Relaxed structures from a DFT study of B on P's site in In4AsP3 (P-43m)

They can include metastable forms and reference structures, such as a clean host or a free molecule. Learned potentials proposed many of the starting structures, and made any amorphous part.

A periodic cell (As6BIn24P17, charge +3, net moment 1 μB), relaxed in DD-RSH-CAM:
48
Lattice="-5.9341 -5.9341 5.9341 -5.9341 5.9341 5.9341 -5.9341 0 -11.8683" pbc="T T T"
In -7.513 1.599 -7.655
P -8.709 -2.832 -6.102
As -5.747 0.209 -5.984
P -8.97 2.896 -6.01
In -10.032 -4.516 -4.849
In -7.449 -1.338 -4.446
In -10.35 1.421 -4.401
P -5.947 -2.897 -3.08
P -11.821 2.993 -3.063
P -9.088 -0.194 -2.897
P -2.913 -0.06 -2.918
P -6.002 2.87 -2.917
P -9.652 -5.208 -2.478
B -11.131 -4.265 -1.66
In -13.306 1.5 -1.666
In -7.455 -4.197 -1.466
In -4.43 -1.543 -1.519
In -7.569 1.361 -1.513
In -10.391 4.353 -1.497
In -10.473 -1.893 -1.388
As -11.856 -0.011 -0.092
As -5.916 0.007 -0.051
P -8.899 2.949 -0.045
P -8.771 -2.855 0.229
In -13.094 -1.857 1.179
In -4.47 1.545 1.44
In -7.45 4.453 1.438
In -1.493 -1.479 1.472
In -10.36 1.509 1.479
In -7.359 -1.337 1.618
In -10.19 -4.375 1.659
P -5.907 -2.941 2.943
P -2.982 0.031 2.86
P -5.965 2.978 2.899
P -8.939 0.06 2.997
In -4.398 -1.499 4.335
In -7.408 -4.394 4.357
In -10.445 -1.474 4.358
In -7.459 1.57 4.404
In -4.483 4.407 4.36
P -8.958 -2.988 5.821
As -11.937 0.049 5.837
As -5.925 -5.902 5.886
As -5.88 0.013 5.855
P -8.888 2.987 5.936
In -7.776 -1.198 7.065
In -10.418 1.54 7.364
P -8.964 0.026 8.88

A periodic cell (As6BIn24P17), relaxed in DD-RSH-CAM:
48
Lattice="-5.9341 -5.9341 5.9341 -5.9341 5.9341 5.9341 -5.9341 0 -11.8683" pbc="T T T"
In -7.431 -1.454 -10.336
P -8.845 0.108 -8.875
In -10.309 -1.464 -7.455
In -7.412 1.823 -7.508
P -8.827 -2.958 -6.006
As -5.951 0.119 -6.029
As -11.849 -5.838 -5.873
As -11.894 -0.118 -5.865
P -8.966 2.987 -5.879
In -7.425 -1.453 -4.485
In -10.404 -4.132 -4.391
In -13.349 -1.808 -4.366
In -10.389 1.446 -4.4
B -11.83 -2.961 -2.978
P -14.782 -0.099 -2.989
P -8.954 -0.098 -2.953
P -2.965 -0.02 -2.973
P -11.865 2.97 -2.973
P -5.987 2.956 -2.98
In -10.412 -1.792 -1.551
In -7.421 -4.427 -1.52
In -16.32 -1.46 -1.469
In -4.423 -1.534 -1.508
In -13.334 1.44 -1.542
In -7.488 1.469 -1.527
In -10.364 4.484 -1.548
As -11.825 -0.094 -0.058
P -8.852 -3 0.042
As -5.945 -0.011 -0.011
P -8.922 2.981 -0.04
In -10.36 -4.431 1.518
In -13.413 -1.453 1.516
In -7.415 -1.514 1.528
In -10.352 1.482 1.466
In -4.455 1.499 1.508
In -7.442 4.395 1.502
P -14.886 0.106 2.924
P -11.86 2.975 2.913
P -5.881 -2.972 2.971
P -8.902 -0.007 2.968
P -5.945 2.958 3.013
In -7.434 -4.434 4.406
In -10.39 -1.517 4.404
In -7.449 1.468 4.478
P -8.949 -3.009 5.885
As -11.861 -0.005 5.936
P -8.881 2.978 5.967
In -10.315 1.466 7.457

A periodic cell (As6BIn24P17, charge +1, net moment 3 μB), relaxed in DD-RSH-CAM:
48
Lattice="-5.9341 -5.9341 5.9341 -5.9341 5.9341 5.9341 -5.9341 0 -11.8683" pbc="T T T"
In -7.413 1.617 -7.545
In -10.36 -1.501 -7.433
As -5.922 0.065 -6.009
As -11.88 -5.871 -5.87
P -8.899 -2.964 -5.934
As -11.887 -0.058 -5.885
P -8.898 2.966 -5.946
In -7.427 -1.475 -4.482
In -10.366 1.493 -4.432
In -10.387 -4.317 -4.334
In -13.354 -1.614 -4.32
B -11.864 -2.967 -2.974
P -8.891 -0.02 -2.993
P -2.97 0.003 -2.972
P -11.867 2.965 -2.972
P -14.839 -0.024 -2.95
In -10.377 -1.615 -1.623
In -7.412 -4.425 -1.521
In -16.307 -1.475 -1.456
In -4.427 -1.521 -1.533
In -13.368 1.493 -1.509
In -7.443 1.508 -1.512
In -10.349 4.428 -1.523
As -11.846 -0.06 -0.062
P -8.894 -2.977 -0.031
As -5.933 -0.011 -0.015
P -8.897 2.967 -0.011
In -10.348 -4.421 1.495
In -13.378 -1.498 1.488
In -7.435 -1.51 1.499
In -1.518 -1.505 1.519
In -10.339 1.478 1.475
In -4.452 1.516 1.516
In -7.441 4.412 1.527
P -11.862 2.962 2.911
P -11.869 -2.97 2.955
P -5.929 -2.975 2.968
P -14.833 0.023 2.961
P -8.9 -0.021 2.96
P -2.968 0.025 2.966
P -5.94 2.964 3.014
In -7.453 -4.423 4.428
In -10.365 -1.509 4.426
In -7.463 1.479 4.449
As -11.867 -0.015 5.943
P -8.904 2.966 5.938
P -8.903 -2.976 5.954
In -10.354 1.501 7.437

A periodic cell (As6BIn24P17, charge -1, net moment 1 μB), relaxed in DD-RSH-CAM:
48
Lattice="-5.9341 -5.9341 5.9341 -5.9341 5.9341 5.9341 -5.9341 0 -11.8683" pbc="T T T"
In -7.344 1.609 -7.689
In -10.356 -1.513 -7.391
As -5.955 0.055 -6.007
P -8.849 2.935 -5.998
As -11.838 -5.896 -5.878
P -8.941 -3.003 -5.872
As -11.899 -0.052 -5.862
In -7.452 -1.468 -4.476
In -10.337 1.522 -4.464
In -10.464 -4.335 -4.195
In -13.279 -1.602 -4.169
B -11.846 -2.969 -2.968
P -5.948 -2.958 -2.998
P -8.886 0.029 -2.981
P -2.966 0.022 -2.968
P -11.865 2.957 -2.971
P -14.843 0.025 -2.943
In -10.464 -1.59 -1.752
In -7.452 -4.431 -1.511
In -16.285 -1.482 -1.464
In -4.433 -1.507 -1.531
In -13.384 1.523 -1.466
In -7.435 1.524 -1.516
In -10.355 4.429 -1.509
P -8.942 -2.93 -0.073
As -11.819 -0.036 -0.061
As -5.94 -0.001 -0.003
P -8.896 2.967 0.016
In -10.354 -4.413 1.463
In -13.361 -1.505 1.459
In -7.467 -1.524 1.483
In -1.507 -1.505 1.5
In -10.373 1.487 1.493
In -4.417 1.504 1.507
In -7.433 4.427 1.532
P -11.845 -2.955 2.96
P -5.949 -2.956 2.979
P -14.814 -0.025 2.953
P -8.898 -0.005 2.969
P -2.985 -0.024 2.971
P -5.923 2.963 2.997
In -7.439 -4.42 4.471
In -10.332 -1.521 4.458
In -7.425 1.477 4.454
As -11.863 0.001 5.94
P -8.905 2.966 5.922
P -8.854 -2.934 6.006
In -10.362 1.518 7.456
